Relaxed structures: amorphous Ta50Zr26La24 oxide

A learned potential made each cell by melting and quenching, and DFT then relaxed it at 0 K.

A cell of the glass, with its volume free (La8O68Ta16Zr8), relaxed in r2SCAN+rVV10:
100
Lattice="11.0474 0 0 0 11.0474 0 0 0 11.0474" pbc="T T T"
O 0.248 8.767 0.269
O 8.937 2.662 0.528
O 6.415 1.572 0.613
Ta 2.108 9.057 0.721
O 2.654 4.76 0.782
O 3.133 7.404 0.763
O 1.051 2.694 0.877
O 8.602 5.381 1.01
O 8.717 8.68 1.097
O 1.491 10.89 1.122
O 3.476 1.771 1.208
Ta 4.967 0.565 1.421
Zr 10.284 4.021 1.372
Ta 6.867 8.412 1.501
O 6.307 5.588 1.626
Ta 4.323 5.877 1.563
O 0.008 6.601 1.593
O 6.46 10.209 1.647
O 9.795 10.918 1.674
O 3.753 9.989 1.878
Ta 2.585 3.212 2.105
O 5.153 7.66 2.416
Zr 0.438 0.916 2.494
La 7.942 1.441 2.49
O 4.246 4.115 2.533
O 10.212 2.414 2.818
O 1.161 4.536 2.878
O 1.58 8.489 2.857
O 5.468 1.356 3.034
Ta 7.836 5.318 3.018
Ta 1.06 6.503 3.117
O 7.655 7.515 3.07
O 9.616 4.77 3.216
O 3.076 6.455 3.212
O 7.103 3.605 3.302
La 9.883 8.827 3.293
O 1.866 2.069 3.464
Zr 3.612 8.656 3.485
O 10.815 10.962 4.132
O 10.776 6.975 4.32
O 5.539 9.595 4.332
O 5.359 5.559 4.432
Zr 5.459 3.304 4.624
O 8.159 1.367 4.829
O 7.821 5.874 4.835
Zr 6.287 7.423 4.816
La 0.246 3.697 4.963
O 3.515 3.863 5.14
O 8.635 9.642 5.079
O 3.03 10.091 5.148
O 4.195 7.665 5.19
Ta 3.595 5.752 5.403
O 1.675 5.957 5.356
Ta 9.444 0.276 5.509
O 4.788 1.52 5.486
Ta 4.898 10.783 5.692
O 0.388 9.007 6.087
O 10.68 1.802 6.156
O 6.273 3.74 6.355
O 10.488 4.969 6.643
O 6.641 7.492 6.665
Zr 0.2 6.88 6.827
Ta 1.909 9.773 6.768
O 9.36 7.322 6.929
O 6.332 10.679 6.902
La 8.125 5.358 7.156
O 4.104 5.764 7.158
O 9.318 11.039 7.395
O 2.452 8.21 7.548
O 3.876 10.75 7.534
La 8.074 9.018 7.718
O 1.254 0.142 7.83
Zr 10.587 1.522 8.177
La 4.98 3.834 8.405
O 8.908 2.526 8.75
O 6.259 1.564 8.843
O 6.232 5.805 8.807
Ta 5.352 10.912 8.757
O 0.265 6.942 8.851
O 0.84 2.833 8.983
O 5.93 9.208 9.046
O 2.514 5.499 9.095
La 4.145 7.341 9.106
O 8.578 6.139 9.638
O 9.386 8.748 9.665
O 3.28 2.948 9.754
O 10.806 0.355 9.976
La 2.179 0.887 10.096
Ta 1.795 4.191 10.077
O 2.702 9.446 10.089
Ta 7.725 2.064 10.162
O 6.8 3.774 10.229
O 8.156 0.107 10.318
O 4.553 0.189 10.444
Zr 10.309 6.927 10.485
Ta 6.988 5.655 10.63
O 0.036 4.897 10.699
O 4.81 5.615 10.784
O 6.484 7.601 10.934
Ta 9.7 10.165 10.873

A cell of the glass, with its volume free (La8O68Ta16Zr8), relaxed in r2SCAN+rVV10:
100
Lattice="11.0914 0 0 0 11.0914 0 0 0 11.0914" pbc="T T T"
O 7.47 2.317 0.141
Ta 5.733 7.693 0.139
La 3.684 0.309 0.216
Ta 10.671 0.826 0.415
O 6.322 4.773 0.371
O 10.373 4.982 0.534
O 2.169 3.582 0.597
O 4.065 6.92 0.562
O 4.64 2.655 0.691
O 9.515 8.225 1.008
O 2.174 9.094 0.956
O 10.298 2.446 1.261
La 8.36 4.033 1.514
O 6.973 7.691 1.509
O 5.866 0.171 1.572
La 4.305 4.657 1.936
Zr 0.609 3.969 1.982
O 8.407 10.504 2.047
O 0.062 10.915 1.99
O 1.888 5.53 2.528
Ta 8.574 8.634 2.604
Ta 1.542 9.937 2.583
O 3.077 10.996 2.563
Ta 6.904 0.095 3.104
O 7.704 2.006 3.081
O 6.466 4.377 3.067
O 1.099 2.589 3.198
O 10.029 4.531 3.288
O 1.569 8.222 3.535
O 4.147 6.589 3.585
O 6.839 9.299 3.637
O 8.245 6.812 3.708
O 9.921 8.863 3.816
Ta 2.362 6.578 4.044
O 5.633 1.077 4.215
Ta 6.552 2.929 4.304
O 4.569 3.344 4.313
O 1.26 10.654 4.423
Ta 9.301 5.641 4.696
La 5.878 7.498 4.909
La 3.517 0.187 4.968
O 8.023 0.167 4.961
La 0.132 1.774 5.046
O 2.182 4.785 4.979
O 8.102 4.074 5.088
O 11.061 6.331 5.063
O 4.21 9.032 5.447
O 2.4 2.164 5.584
La 0.295 8.806 5.76
Ta 3.531 3.67 5.879
O 2.171 7.084 5.958
O 6.651 2.494 6.246
O 4.735 5.325 6.163
O 11 3.956 6.448
O 10.415 10.828 6.397
O 8.672 6.143 6.489
Ta 8.574 10.836 6.625
Ta 1.078 5.461 6.653
O 8.321 8.958 6.761
O 9.185 2.048 6.988
O 2.127 10.005 6.962
Zr 7.935 4.011 7.222
O 4.341 2.618 7.264
O 5.714 7.805 7.255
O 4.798 10.977 7.287
Zr 3.937 9.095 7.481
O 0.785 1.533 7.621
O 2.637 4.655 7.582
Ta 5.758 1.47 7.801
O 6.753 5.467 7.861
O 0.329 6.543 7.905
O 7.393 0.347 8.048
Zr 4.761 5.869 8.101
Zr 7.692 7.387 8.087
Ta 10.469 2.63 8.282
Zr 1.335 10.925 8.626
O 6.744 3.038 8.685
O 9.383 4.258 8.661
O 3.524 7.415 8.676
O 10.913 9.63 8.863
O 0.712 3.822 9.194
O 9.266 6.927 9.416
O 2.879 9.786 9.429
O 2.779 1.939 9.479
O 7.995 8.985 9.529
O 4.41 4.38 9.577
O 6.21 6.933 9.618
O 5.399 1.22 9.699
O 10.024 1.586 9.742
Ta 2.55 3.724 9.838
Zr 10.906 5.664 9.847
O 1.955 5.758 10.192
Ta 9.826 8.679 10.211
Ta 5.955 3.182 10.523
O 0.39 7.645 10.481
Zr 2.434 7.753 10.47
La 7.252 11.001 10.628
O 1.219 0.46 10.744
O 5.312 9.434 10.785
O 9.541 10.511 10.913

A cell of the glass, with its volume free (La8O68Ta16Zr8), relaxed in r2SCAN+rVV10:
100
Lattice="11.1372 0 0 0 11.1372 0 0 0 11.1372" pbc="T T T"
Ta 7.798 2.859 0.147
La 7.22 10.206 0.067
O 3.471 1.741 0.4
O 5.994 3.309 0.544
O 5.333 6.42 0.532
O 1.901 11.036 0.705
La 10.656 4.124 0.941
O 3.571 4.253 1.026
O 1.293 5.779 1.01
O 7.533 1.141 1.248
Zr 4.221 8.065 1.171
O 7.831 8.312 1.391
Ta 1.73 1.73 1.514
O 4.382 10.067 1.512
O 9.349 10.378 1.514
Ta 5.391 4.827 1.584
O 11.011 1.343 1.777
O 8.688 3.166 1.964
O 9.8 6.116 2.085
La 5.201 1.341 2.183
O 1.266 3.482 2.358
O 2.569 7.65 2.508
Zr 9.16 1.016 2.593
O 6.811 5.585 2.729
Zr 2.286 5.164 2.784
O 4.265 5.547 3.047
O 2.752 1.402 3.072
O 5.749 3.369 3.077
O 5.192 7.881 3.093
Zr 8.766 9.048 3.051
O 10.774 8.303 3.333
O 6.864 10.079 3.474
O 1.24 10.261 3.709
Zr 7.68 3.906 3.766
Ta 10.155 6.251 3.919
Ta 1.497 8.374 3.913
O 0.967 6.257 3.974
O 7.887 1.944 4.102
O 9.604 4.464 4.148
O 9.248 10.799 4.079
O 4.667 0.197 4.18
Ta 5.283 9.429 4.347
Ta 5.587 6.321 4.389
O 8.66 7.4 4.413
O 2.433 4.041 4.526
O 3.318 9.192 4.579
Zr 2.681 0.084 4.676
O 7.021 5.297 5.321
O 6.274 7.891 5.289
O 4.265 6.177 5.626
La 7.43 0.375 5.713
O 1.216 8.131 5.861
O 5.558 10.11 6.121
O 2.098 1.59 6.165
O 10.05 6.1 6.159
Ta 2.355 3.525 6.257
Zr 8.05 6.908 6.496
O 2.061 10.432 6.696
O 4.057 3.794 6.773
O 8.202 8.995 6.819
O 6.117 1.891 7.016
O 1.172 4.715 7.095
O 9.118 0.617 7.405
Ta 1.605 8.668 7.608
O 6.441 6.769 7.79
La 4.461 5.643 7.944
O 3.324 8.015 7.864
O 9.962 3.555 8.045
Ta 10.646 5.439 7.952
Ta 2.099 0.729 8.069
La 5.61 8.938 8.063
O 10.812 9.386 8.232
O 9.026 6.383 8.35
Ta 9.026 9.914 8.289
O 0.868 7.012 8.446
O 6.838 10.893 8.546
O 4.01 0.48 8.617
O 2.399 2.574 8.575
O 0.301 1.092 8.727
Ta 5.81 1.465 8.75
Ta 9.687 1.847 8.845
O 2.025 10.231 9.232
O 7.569 2.224 9.407
O 4.777 3.122 9.398
O 8.164 8.766 9.558
O 2.731 5.218 9.775
O 9.246 0.002 9.861
O 10.927 5.325 9.94
Ta 3.085 3.411 10.309
O 4.948 9.097 10.406
Ta 1.287 6.68 10.507
O 5.513 0.637 10.703
O 9.7 2.397 10.679
Zr 3.724 10.743 10.723
La 8.744 6.872 10.912
O 10.981 7.879 10.909
O 1.351 2.852 11.003
O 8.215 4.644 11.024
O 2.611 7.948 10.959
La 11.13 10.198 11.02

A cell of the glass, with its volume free (La7O69Ta17Zr8), relaxed in r2SCAN+rVV10:
101
Lattice="11.0631 0 0 0 11.0631 0 0 0 11.0631" pbc="T T T"
O 3.386 3.004 0.08
O 8.508 3.144 0.287
Ta 10.213 2.035 0.352
O 1.112 7.812 0.62
O 7.301 5.37 0.692
Ta 5.334 6.175 0.72
O 6.111 1.966 0.829
O 3.419 5.839 0.8
O 1.367 4.636 1.124
O 10.162 5.637 1.066
O 7.873 9.186 1.174
La 5.612 9.96 1.194
O 9.337 0.552 1.253
O 5.25 4.447 1.706
O 2.741 9.847 1.713
Zr 7.163 3.523 1.844
O 10.626 2.9 1.996
Zr 3.158 3.903 2.035
O 5.948 7.336 2.023
O 2.451 1.927 2.12
La 8.458 7.016 2.06
Ta 8.78 10.262 2.376
Zr 1.12 8.472 2.56
O 10.002 8.811 2.579
Ta 10.974 4.691 2.653
O 0.709 10.676 2.773
Ta 2.691 0.327 2.889
O 8.742 4.689 2.876
O 0.308 6.598 3.146
O 2.925 7.601 3.117
O 4.534 0.098 3.23
O 7.026 10.493 3.187
O 8.108 2.148 3.439
O 1.609 4.093 3.498
O 4.389 2.838 3.614
O 6.627 4.18 4.12
O 3.896 5.322 4.298
O 9.306 10.668 4.351
O 8.624 6.693 4.639
Ta 3.969 7.301 4.608
O 0.901 8.931 4.649
O 10.387 4.599 4.665
Ta 0.187 10.817 4.654
O 2.054 0.512 4.755
O 10.649 1.605 4.845
Ta 8.371 4.661 4.859
O 5.861 7.008 4.95
Zr 5.761 10.602 4.851
Ta 4.86 3.892 4.995
O 4.304 9.151 5.004
Ta 8.62 1.424 5.07
La 0.032 6.873 5.545
O 6.889 0.993 5.744
La 1.149 3.122 5.687
O 7.087 9.26 5.682
O 8.668 3.134 6.014
O 2.747 7.286 6.035
Ta 7.369 7.47 6.049
O 3.514 2.964 6.125
O 4.388 0.311 6.369
O 7.391 5.405 6.388
O 0.24 10.466 6.534
La 2.55 9.698 6.703
O 5.891 3.266 6.778
O 1.141 5.131 6.751
O 9.286 0.792 7.064
O 9.193 7.587 7.08
Ta 4.647 1.853 7.373
O 4.32 5.47 7.361
O 0.778 7.71 7.713
O 6.469 7.366 7.758
Zr 2.467 6.107 7.858
O 0.649 2.033 7.997
Zr 6.146 5.093 8.19
Ta 10.783 0.3 8.263
La 7.943 2.179 8.427
O 4.062 9.096 8.427
O 3.359 2.033 8.729
Ta 10.121 7.785 8.735
O 1.538 10.699 8.673
O 5.815 1.176 8.758
O 8.116 4.481 8.778
O 10.237 9.589 9.128
Ta 5.541 8.308 9.265
O 2.118 4.732 9.443
O 5.636 3.571 9.474
O 9.63 1.105 9.643
O 2.579 7.172 9.637
Zr 1.632 2.782 9.689
O 11.044 6.209 9.66
O 5.734 6.319 9.871
O 8.783 7.082 9.92
O 6.576 9.623 9.867
O 10.735 3.547 10.187
Zr 9.204 5.068 10.376
La 2.503 9.554 10.396
Ta 4.873 2.013 10.469
O 4.224 0.243 10.819
Ta 1.55 6.105 10.871
O 0.9 1.387 10.965
O 4.635 8.192 11.009

A cell of the glass, with its volume free (La8O70Ta16Zr9), relaxed in r2SCAN+rVV10:
103
Lattice="11.1653 0 0 0 11.1653 0 0 0 11.1653" pbc="T T T"
O 4.624 9.138 0.044
O 9.111 1.906 0.201
O 4.976 4.791 0.291
O 9.427 8.055 0.341
O 4.663 2.076 0.58
Ta 8.896 3.881 0.612
O 6.838 0.267 1.081
O 3.272 10.988 1.125
Ta 1.248 0.445 1.193
Ta 2.968 8.932 1.202
O 1.846 2.201 1.266
O 7.012 3.352 1.303
O 8.607 5.646 1.296
O 1.814 5.173 1.4
O 1.441 9.797 2.085
O 10.82 0.555 2.259
O 9.914 3.671 2.288
La 6.122 5.594 2.32
O 11.116 6.968 2.29
O 3.226 7.478 2.315
Ta 6.94 0.475 2.995
La 3.423 2.707 3.018
O 6.235 7.878 2.965
Zr 1.74 6.096 3.144
O 8.319 10.154 3.1
Zr 9.604 5.713 3.203
La 10.636 9.249 3.244
O 5.215 1.167 3.318
O 8.08 1.851 3.47
Zr 10.192 2.104 3.578
O 8.89 7.593 3.688
O 7.767 5.086 3.792
O 5.424 3.897 3.966
O 0.946 2.335 4.097
O 2.946 4.766 4.134
Ta 7.383 8.702 4.084
O 0.133 5.269 4.244
O 1.474 7.837 4.426
O 6.248 10.404 4.367
O 3.014 1.179 4.652
O 1.336 10.524 4.776
O 9.439 3.438 5.069
Zr 7.281 3.516 5.053
O 10.422 0.7 5.236
Zr 4.745 0.51 5.423
O 4.451 6.817 5.355
O 6.493 1.649 5.609
Ta 2.127 9.05 5.616
O 9.741 9.077 5.615
O 4.044 9.649 5.557
Ta 1.241 1.227 5.697
Zr 4.338 4.753 5.7
O 6.786 8.34 5.876
Zr 10.827 4.542 6.208
O 6.302 4.839 6.225
O 9.396 6.166 6.343
O 4.006 2.775 6.469
Ta 5.046 8.076 6.578
O 8.054 11.124 6.601
O 0.8 2.831 6.661
Ta 9.852 10.59 6.749
O 0.802 6.19 6.906
O 0.68 9.238 6.875
O 2.644 0.524 7.031
O 2.94 8.077 7.201
O 7.659 3.035 7.29
Zr 10.439 7.601 7.308
O 3.291 5.243 7.38
O 5.269 0.729 7.519
O 0.136 0.437 7.586
Ta 7.107 1.318 7.573
O 9.961 4.172 7.963
O 5.72 6.927 7.958
La 7.794 5.365 8.08
Ta 3.638 1.936 8.163
Ta 2.225 6.461 8.296
O 4.959 9.288 8.262
O 9.522 9.396 8.277
O 8.717 0.997 8.793
O 0.752 7.752 8.909
La 1.704 10.048 8.926
La 10.838 2.436 9.028
O 9.316 7.036 8.992
O 2.084 2.505 9.053
O 4.696 3.194 9.228
O 3.699 0.399 9.532
O 1.514 5.297 9.592
O 3.69 7.045 9.614
Ta 5.279 8.055 9.613
O 6.462 1.421 9.85
Ta 8.589 8.606 10.005
O 7.03 9.956 10.017
O 7.611 4.056 10.119
O 6.982 7.392 10.208
O 0.777 0.287 10.605
Ta 8.167 0.455 10.596
O 10.405 4.235 10.736
O 9.459 10.334 10.687
Ta 5.947 3.288 10.84
La 2.748 3.918 10.889
Zr 4.943 0.163 11.016
O 1.852 8.459 11.04
La 0.027 6.548 11.052
